Computed properties of In4N2S2Se (C2/m)

This crystal was built from Y4N2S2Se (C2/m; itself a constructed crystal) by replacing Y by In.

Method
The geometry is from HSE06 (420 eV cutoff) under symmetry constraints. Values from r2SCAN, the machine-learned potential PET-OMat-S and PBEsol follow a separate relaxation.

Computing times, on virtual CPUs of a shared AMD EPYC server
Method | k-points | One run
HSE06 | 9×9×9 | 2.2 min on 16 CPUs
PBEsol | 9×9×9 | 2.8 min on 1 CPU
r2SCAN | 9×9×9 | 1.9 min on 2 CPUs
PET-OMat-S | n/a | under 1 s on 1 CPU
One run is the wall time to compute the 9-atom cell from scratch, at fixed geometry with those k-points, plus any analysis of its bands, orbitals and charges, which differs between methods.

A machine-learned potential finds that this structure, once disturbed, distorts and gains at least 80 meV per atom. The formation energy's elemental references include the S8 molecule.

Structure
data_In4N2S2Se
_symmetry_space_group_name_H-M 'C2/m'
_symmetry_Int_Tables_number 12
_cell_length_a 12.736
_cell_length_b 3.767
_cell_length_c 9.811
_cell_angle_alpha 90
_cell_angle_beta 129.7
_cell_angle_gamma 90
loop_
_atom_site_label
_atom_site_fract_x
_atom_site_fract_y
_atom_site_fract_z
N1 0.6336 0 0.3641
S1 0.1897 0 0.8039
Se1 0 0 0
In1 0.2173 0 0.3505
In2 0.42 0 0.1451

Properties
Method | Band gap (eV) | Formation energy (eV/atom) | Volume per atom (Å³)
HSE06 | 0.94 | −0.144 | 20.12
r2SCAN | 0.52 | −0.284 | 20.13
PET-OMat-S | n/a | −0.120 | 20.92
PBEsol | 0.06 | −0.155 | 19.79

In HSE06 the gap is indirect.

Stability
At 0 K, PET-OMat-S finds almost no stiffness against one strain.